Relaxed structures from a DFT study of interstitial N inside the layer in free-standing monolayer 1T-SnSe2

They can include metastable forms and reference structures, such as a clean host or a free molecule. Learned potentials proposed many of the starting structures, and made any amorphous part.

A slab (NSe72Sn36, charge +2, net moment 1 μB), relaxed in r2SCAN+rVV10:
109
Lattice="22.8928 0 0 -11.4464 19.8258 0 0 0 19" pbc="T T F"
Se 20.912 0.774 7.692
Se 11.095 17.758 7.673
Se 15.26 4.383 7.832
Se 13.346 7.7 7.825
Se 17.184 7.688 7.819
Se 11.434 11.017 7.836
Se 15.258 11.028 7.824
Se 9.537 1.095 7.945
Se 13.354 1.076 7.906
Se 17.173 1.055 7.902
Se 19.134 4.323 7.864
Se 11.437 4.39 7.884
Se -1.875 7.674 7.9
Se 5.725 7.702 7.945
Se 9.526 7.702 7.885
Se -3.8 11.015 7.868
Se 0.011 10.999 7.921
Se 3.809 10.998 7.943
Se 7.617 11.02 7.908
Se -1.908 14.322 7.924
Se 9.513 14.342 7.9
Se -5.731 14.353 7.912
Se 13.325 14.403 7.88
Se -0.012 17.613 7.943
Se 5.725 1.107 8.033
Se 0.036 4.309 8.03
Se 3.832 4.392 8.029
Se 7.621 4.393 7.963
Se 1.918 7.667 7.957
Se 1.907 14.31 7.955
Se 5.698 14.313 7.971
Se -3.843 17.64 7.962
Se 3.801 17.594 7.971
Se 7.529 17.566 7.99
Se -7.695 17.684 8.048
Se 1.923 1.094 8.271
N 10.735 19.433 8.318
Sn 13.351 3.302 9.45
Sn 17.143 3.299 9.411
Sn -3.825 6.625 9.427
Sn 11.454 6.607 9.441
Sn 15.256 6.604 9.394
Sn -5.719 9.905 9.406
Sn 13.354 9.9 9.397
Sn -7.61 13.183 9.439
Sn 11.436 13.19 9.416
Sn 9.56 3.309 9.514
Sn 0.011 6.625 9.536
Sn 7.652 6.614 9.514
Sn -1.909 9.909 9.472
Sn 1.905 9.904 9.521
Sn 5.726 9.905 9.515
Sn 9.543 9.904 9.452
Sn -3.81 13.203 9.477
Sn -0.009 13.203 9.512
Sn 3.792 13.187 9.541
Sn 7.603 13.183 9.512
Sn -5.691 16.509 9.548
Sn -1.908 16.511 9.522
Sn 1.875 16.504 9.541
Sn 9.436 16.464 9.549
Sn -0.002 19.821 9.514
Sn 3.771 19.81 9.514
Sn 7.671 0.008 9.562
Sn 5.771 3.324 9.61
Sn -1.925 3.4 9.571
Sn 3.849 6.627 9.559
Sn -9.438 16.436 9.606
Sn 5.649 16.474 9.598
Sn 7.523 19.76 9.56
Sn 3.917 0.041 9.688
Sn 1.999 3.357 9.676
Sn 0.179 0.094 10.18
Se 15.28 2.214 11.037
Se 19.091 2.192 11.021
Se 13.382 5.513 11.006
Se 17.18 5.495 10.979
Se -3.836 8.8 11.015
Se 11.472 8.822 11.008
Se 15.268 8.806 10.972
Se -5.73 12.084 11.021
Se 9.564 12.12 11.038
Se 13.355 12.12 10.986
Se 11.446 15.435 11.023
Se 7.679 2.205 11.145
Se 11.479 2.209 11.073
Se -1.942 5.545 11.101
Se 5.755 5.538 11.144
Se 9.578 5.523 11.07
Se -0.018 8.814 11.091
Se 3.817 8.821 11.113
Se 7.659 8.827 11.074
Se -1.925 12.094 11.068
Se 1.886 12.096 11.108
Se 5.721 12.099 11.107
Se -7.594 15.351 11.125
Se -3.808 15.388 11.098
Se -0.019 15.398 11.109
Se 7.618 15.374 11.145
Se -1.891 18.708 11.115
Se 1.894 18.72 11.108
Se 1.906 5.554 11.173
Se 3.774 15.388 11.15
Se -5.673 18.688 11.182
Se 5.674 18.724 11.151
Se 9.462 18.675 11.154
Se 3.872 2.231 11.272
Se -0.081 2.35 11.314
Se -9.445 18.573 11.327

A slab (NSe72Sn36, charge +2, net moment 1 μB), relaxed in rev-vdW-DF2:
109
Lattice="23.0873 0 0 -11.5437 19.9942 0 0 0 19" pbc="T T F"
Se 21.089 0.732 7.651
Se 11.194 17.881 7.658
Se 15.387 4.432 7.808
Se 19.299 4.378 7.845
Se 13.459 7.77 7.804
Se 17.33 7.764 7.798
Se -3.831 11.118 7.85
Se 11.531 11.108 7.807
Se 15.389 11.126 7.797
Se 13.439 14.522 7.839
Se 9.617 1.112 7.923
Se 13.467 1.092 7.882
Se 17.315 1.08 7.868
Se 7.682 4.436 7.943
Se 11.532 4.434 7.862
Se 1.931 7.739 7.941
Se -1.889 7.751 7.888
Se 5.771 7.773 7.924
Se 9.605 7.77 7.863
Se 0.012 11.103 7.905
Se 3.84 11.099 7.923
Se 7.678 11.116 7.883
Se 1.924 14.44 7.936
Se 5.746 14.442 7.949
Se -5.776 14.482 7.884
Se -1.923 14.453 7.904
Se 9.591 14.453 7.869
Se 3.837 17.749 7.948
Se -3.875 17.798 7.938
Se -0.012 17.77 7.922
Se 5.771 1.124 8.013
Se 0.035 4.353 8.021
Se 3.856 4.436 8.015
Se 7.588 17.709 7.96
Se -7.754 17.85 8.014
Se 1.936 1.12 8.259
N 10.851 19.584 8.282
Sn 13.464 3.338 9.449
Sn 17.288 3.338 9.405
Sn -3.862 6.695 9.433
Sn 11.55 6.668 9.444
Sn 15.385 6.668 9.397
Sn -5.77 9.999 9.409
Sn 13.467 9.989 9.397
Sn -7.677 13.304 9.43
Sn 11.534 13.302 9.404
Sn 11.542 0.004 9.515
Sn 9.639 3.344 9.516
Sn 0.01 6.693 9.548
Sn 7.715 6.676 9.517
Sn -1.926 10.004 9.481
Sn 1.921 9.998 9.527
Sn 5.774 9.993 9.516
Sn 9.623 9.991 9.45
Sn -3.843 13.325 9.48
Sn -0.01 13.324 9.518
Sn 3.825 13.306 9.545
Sn 7.668 13.295 9.511
Sn 9.519 16.597 9.546
Sn -5.744 16.657 9.544
Sn -1.925 16.66 9.526
Sn 1.892 16.654 9.545
Sn 7.592 19.938 9.544
Sn 3.806 19.987 9.51
Sn 7.734 0.016 9.563
Sn 5.816 3.358 9.617
Sn -1.946 3.453 9.589
Sn 3.881 6.691 9.565
Sn -9.531 16.586 9.575
Sn 5.701 16.62 9.603
Sn 3.946 0.047 9.693
Sn 2.013 3.394 9.697
Sn 0.172 0.1 10.181
Se 19.246 2.224 11.041
Se 17.323 5.549 11.005
Se 13.493 5.566 11.032
Se -3.873 8.888 11.046
Se 11.567 8.902 11.032
Se 15.396 8.889 10.998
Se -5.785 12.199 11.044
Se 13.467 12.228 11.003
Se 11.551 15.555 11.039
Se 11.577 2.234 11.097
Se 15.411 2.241 11.058
Se -1.961 5.609 11.139
Se 9.658 5.576 11.096
Se -0.017 8.903 11.125
Se 3.849 8.905 11.141
Se 7.723 8.909 11.098
Se -1.942 12.209 11.098
Se 1.904 12.21 11.138
Se 5.77 12.208 11.133
Se 9.646 12.226 11.058
Se -7.671 15.495 11.13
Se -3.844 15.529 11.123
Se -0.018 15.539 11.137
Se -1.907 18.876 11.14
Se 1.914 18.888 11.132
Se 7.745 2.23 11.172
Se 1.921 5.614 11.209
Se 5.804 5.592 11.173
Se 3.808 15.529 11.179
Se 7.686 15.506 11.169
Se 9.536 18.834 11.164
Se -5.722 18.851 11.205
Se 5.73 18.899 11.167
Se 3.91 2.256 11.307
Se -0.086 2.376 11.349
Se -9.53 18.729 11.342

A slab (NSe72Sn36, charge +1), relaxed in rev-vdW-DF2:
109
Lattice="23.0873 0 0 -11.5437 19.9942 0 0 0 19" pbc="T T F"
Se 21.066 0.772 7.688
Se 11.196 17.884 7.677
Se 17.273 1.097 7.824
Se 15.374 4.435 7.795
Se 19.285 4.381 7.789
Se -1.886 7.752 7.846
Se 13.453 7.766 7.794
Se 17.328 7.765 7.767
Se -3.831 11.116 7.817
Se 11.53 11.097 7.788
Se 15.391 11.122 7.765
Se 9.589 14.415 7.812
Se -5.77 14.483 7.846
Se 13.442 14.514 7.785
Se 9.62 1.119 7.935
Se 13.446 1.098 7.875
Se 11.528 4.435 7.874
Se 1.941 7.737 7.928
Se 5.779 7.769 7.931
Se 9.606 7.764 7.871
Se 0.013 11.099 7.88
Se 3.837 11.082 7.907
Se 7.675 11.096 7.868
Se 1.913 14.434 7.908
Se 5.726 14.414 7.898
Se -1.923 14.454 7.881
Se 3.8 17.749 7.903
Se 7.55 17.696 7.885
Se -3.87 17.805 7.93
Se -0.026 17.776 7.911
Se 5.793 1.128 8.023
Se 0.066 4.358 7.978
Se 3.873 4.448 8.021
Se 7.687 4.437 7.964
Se -7.733 17.869 7.98
Se 2.008 1.153 8.235
N 11.016 19.706 8.151
Sn 17.293 3.328 9.376
Sn -3.854 6.674 9.386
Sn 11.553 6.671 9.449
Sn 15.389 6.667 9.376
Sn -5.77 9.997 9.375
Sn -1.927 9.995 9.445
Sn 9.624 9.998 9.444
Sn 13.469 9.995 9.373
Sn -7.688 13.317 9.383
Sn -3.849 13.325 9.445
Sn 11.53 13.315 9.365
Sn 9.535 16.629 9.437
Sn 11.546 0.004 9.515
Sn 9.641 3.344 9.534
Sn 13.469 3.336 9.451
Sn -1.937 3.391 9.491
Sn 0.007 6.673 9.508
Sn 7.717 6.677 9.532
Sn 1.92 9.991 9.507
Sn 5.777 9.998 9.509
Sn -0.011 13.322 9.491
Sn 3.829 13.306 9.51
Sn 7.677 13.308 9.461
Sn -9.566 16.618 9.495
Sn 5.709 16.626 9.515
Sn -5.757 16.662 9.509
Sn -1.929 16.659 9.51
Sn 1.895 16.655 9.513
Sn 7.618 19.94 9.454
Sn 3.817 19.989 9.471
Sn 7.736 0.018 9.569
Sn 5.814 3.356 9.635
Sn 3.884 6.689 9.566
Sn 3.946 0.055 9.694
Sn 2.019 3.385 9.691
Sn 0.151 0.086 10.137
Se 15.412 2.236 11.039
Se 19.236 2.239 10.99
Se 17.324 5.55 10.969
Se 13.501 5.57 11.026
Se -3.87 8.875 11.002
Se 11.573 8.91 11.023
Se 15.398 8.892 10.97
Se -5.792 12.203 11.001
Se 9.644 12.233 11.029
Se 13.467 12.231 10.963
Se 11.555 15.544 10.979
Se 11.581 2.234 11.104
Se -1.957 5.571 11.064
Se 9.663 5.58 11.108
Se -0.024 8.891 11.09
Se 3.847 8.908 11.132
Se 7.727 8.915 11.099
Se -1.948 12.203 11.063
Se 1.905 12.21 11.107
Se 5.776 12.219 11.101
Se -7.693 15.509 11.066
Se -3.854 15.525 11.091
Se -0.016 15.535 11.11
Se 3.824 15.535 11.124
Se 7.703 15.524 11.084
Se 9.53 18.829 11.117
Se -1.906 18.87 11.136
Se 1.923 18.885 11.108
Se 5.747 18.898 11.094
Se 7.75 2.23 11.187
Se 1.915 5.613 11.192
Se 5.807 5.597 11.185
Se -5.723 18.843 11.195
Se 3.924 2.266 11.323
Se -0.084 2.369 11.304
Se -9.533 18.735 11.306

A slab (NSe72Sn36, net moment 1 μB), relaxed in rev-vdW-DF2:
109
Lattice="23.0873 0 0 -11.5437 19.9942 0 0 0 19" pbc="T T F"
Se 12.097 17.457 7.542
Se 3.811 4.402 8.04
Se 7.678 4.436 8.034
Se 5.761 7.782 8.034
Se 9.616 7.794 8.034
Se 7.713 11.16 8.041
Se 1.816 0.982 8.1
Se 5.746 1.073 8.052
Se 9.601 1.097 8.072
Se 13.443 1.12 8.1
Se 17.278 1.132 8.145
Se -0.05 4.422 8.097
Se 11.531 4.45 8.061
Se 15.372 4.459 8.101
Se 19.216 4.453 8.126
Se -1.927 7.764 8.11
Se 1.907 7.768 8.068
Se 13.47 7.797 8.072
Se 17.321 7.773 8.107
Se -3.826 11.096 8.134
Se 0.006 11.104 8.106
Se 3.846 11.126 8.068
Se 11.563 11.148 8.053
Se 15.441 11.092 8.108
Se -1.902 14.427 8.133
Se 1.933 14.448 8.11
Se 13.592 14.4 8.128
Se 5.766 14.493 8.098
Se 9.678 14.597 8.101
Se -7.601 17.684 8.127
Se -3.81 17.737 8.107
Se 0.005 17.768 8.106
Se 3.829 17.788 8.126
Se 21.067 1.139 8.168
Se -5.711 14.404 8.159
Se 7.625 17.842 8.169
N 10.94 18.122 8.692
Sn 1.884 3.279 9.648
Sn 5.749 3.317 9.629
Sn 9.597 3.338 9.649
Sn 3.836 6.648 9.638
Sn 7.684 6.671 9.624
Sn 11.527 6.681 9.65
Sn 5.78 10.015 9.638
Sn 9.622 10.024 9.63
Sn 7.722 13.391 9.65
Sn 11.522 0.008 9.694
Sn 15.349 0.022 9.73
Sn 13.438 3.349 9.689
Sn 21.121 3.34 9.742
Sn 17.275 3.358 9.73
Sn 0.001 6.646 9.691
Sn 15.374 6.678 9.695
Sn 19.23 6.657 9.717
Sn -5.751 9.965 9.722
Sn -1.903 9.976 9.716
Sn 1.939 9.988 9.679
Sn 13.469 10.01 9.679
Sn -3.801 13.302 9.748
Sn 0.029 13.321 9.716
Sn 3.865 13.338 9.692
Sn 11.556 13.36 9.657
Sn -1.886 16.66 9.721
Sn 1.926 16.673 9.717
Sn 5.744 16.695 9.742
Sn -7.717 19.967 9.656
Sn -3.859 19.986 9.677
Sn 19.162 0.045 9.794
Sn -7.626 13.259 9.755
Sn -9.404 16.536 9.828
Sn -5.677 16.636 9.754
Sn 9.554 16.785 9.801
Sn 11.402 19.991 9.801
Se 3.832 2.195 11.241
Se 7.669 2.231 11.248
Se 5.762 5.545 11.224
Se 9.593 5.569 11.239
Se 3.869 8.874 11.247
Se 7.698 8.898 11.225
Se 11.522 8.904 11.249
Se 9.635 12.245 11.242
Se 11.6 15.594 11.24
Se -9.63 18.813 11.238
Se -0.011 2.228 11.336
Se 11.503 2.241 11.276
Se 15.336 2.253 11.318
Se 1.933 5.52 11.252
Se -1.923 5.559 11.32
Se 13.43 5.578 11.276
Se 17.279 5.581 11.318
Se -3.832 8.868 11.324
Se 0.027 8.868 11.296
Se 15.375 8.892 11.3
Se -1.883 12.195 11.332
Se 1.954 12.205 11.296
Se 5.805 12.227 11.253
Se 13.45 12.218 11.294
Se 0.023 15.547 11.323
Se 3.845 15.548 11.32
Se 7.686 15.557 11.337
Se -5.781 18.898 11.292
Se -1.938 18.894 11.299
Se 1.882 18.901 11.317
Se 19.179 2.276 11.363
Se -5.728 12.173 11.353
Se -7.582 15.486 11.412
Se -3.787 15.536 11.353
Se 5.695 18.908 11.363
Se 9.484 18.962 11.458

A slab (NSe72Sn36, charge -1), relaxed in rev-vdW-DF2:
109
Lattice="23.0873 0 0 -11.5437 19.9942 0 0 0 19" pbc="T T F"
Se 12.039 17.484 7.54
Se 13.6 14.276 7.914
Se -7.489 17.74 7.915
Se 1.783 0.988 8.02
Se 5.758 1.092 7.956
Se 9.614 1.102 8.007
Se 3.802 4.41 7.972
Se 7.682 4.442 7.971
Se 11.534 4.448 8.011
Se 1.904 7.768 8.015
Se 5.758 7.783 7.976
Se 9.613 7.787 7.971
Se 13.472 7.783 8.007
Se 15.464 11.05 8.002
Se 0.012 11.101 8.047
Se 3.844 11.128 8.014
Se 11.553 11.129 7.955
Se 7.701 11.163 7.971
Se -5.69 14.392 8.008
Se 5.755 14.498 8.049
Se 9.655 14.621 8.019
Se -3.762 17.739 8.002
Se 13.448 1.118 8.064
Se 17.277 1.133 8.127
Se -0.059 4.428 8.051
Se 15.375 4.456 8.065
Se 19.214 4.455 8.098
Se -1.927 7.757 8.064
Se 17.331 7.754 8.053
Se -3.813 11.079 8.051
Se -1.882 14.424 8.05
Se 1.938 14.452 8.063
Se 0.026 17.77 8.053
Se 3.825 17.789 8.097
Se 21.048 1.151 8.153
Se 7.603 17.852 8.151
N 10.8 18.204 8.609
Sn 11.575 13.384 9.519
Sn -9.463 16.57 9.498
Sn -7.728 19.939 9.52
Sn 11.52 0.006 9.644
Sn 1.878 3.254 9.577
Sn 5.742 3.307 9.553
Sn 9.593 3.337 9.591
Sn 13.438 3.349 9.649
Sn 0.003 6.637 9.643
Sn 3.835 6.64 9.577
Sn 7.684 6.671 9.562
Sn 11.526 6.685 9.591
Sn 15.374 6.682 9.644
Sn -5.756 9.968 9.643
Sn 1.942 9.986 9.623
Sn 5.786 10.02 9.576
Sn 9.627 10.035 9.552
Sn 13.47 10.018 9.585
Sn -7.64 13.271 9.587
Sn -3.809 13.307 9.635
Sn 3.873 13.34 9.642
Sn 7.74 13.408 9.576
Sn -5.694 16.642 9.587
Sn -1.891 16.662 9.643
Sn -3.866 19.981 9.585
Sn 15.35 0.021 9.704
Sn 21.118 3.331 9.716
Sn 17.276 3.358 9.704
Sn 19.227 6.655 9.677
Sn -1.903 9.976 9.653
Sn 0.028 13.322 9.652
Sn 1.926 16.677 9.677
Sn 5.75 16.702 9.714
Sn 19.165 0.043 9.784
Sn 9.579 16.813 9.768
Sn 11.392 19.954 9.771
Se 3.836 2.165 11.144
Se 9.662 12.257 11.143
Se 11.632 15.586 11.107
Se -9.606 18.789 11.108
Se 7.668 2.221 11.172
Se 11.494 2.242 11.225
Se 1.939 5.509 11.191
Se 5.764 5.538 11.157
Se 9.591 5.57 11.178
Se 13.424 5.586 11.225
Se 0.026 8.868 11.239
Se 3.874 8.871 11.185
Se 7.705 8.9 11.156
Se 11.53 8.909 11.172
Se 15.367 8.902 11.228
Se -5.745 12.204 11.231
Se 1.953 12.205 11.238
Se 5.818 12.228 11.19
Se 13.465 12.227 11.167
Se -7.656 15.527 11.165
Se -3.822 15.534 11.231
Se -5.781 18.881 11.167
Se -1.95 18.897 11.228
Se -0.004 2.22 11.286
Se 15.325 2.259 11.288
Se 19.161 2.286 11.346
Se -1.922 5.566 11.281
Se 17.271 5.592 11.28
Se -3.841 8.883 11.262
Se -1.896 12.202 11.25
Se 0.006 15.546 11.261
Se 3.839 15.543 11.28
Se 7.695 15.555 11.284
Se 1.869 18.902 11.28
Se 5.677 18.918 11.345
Se 9.456 18.977 11.46
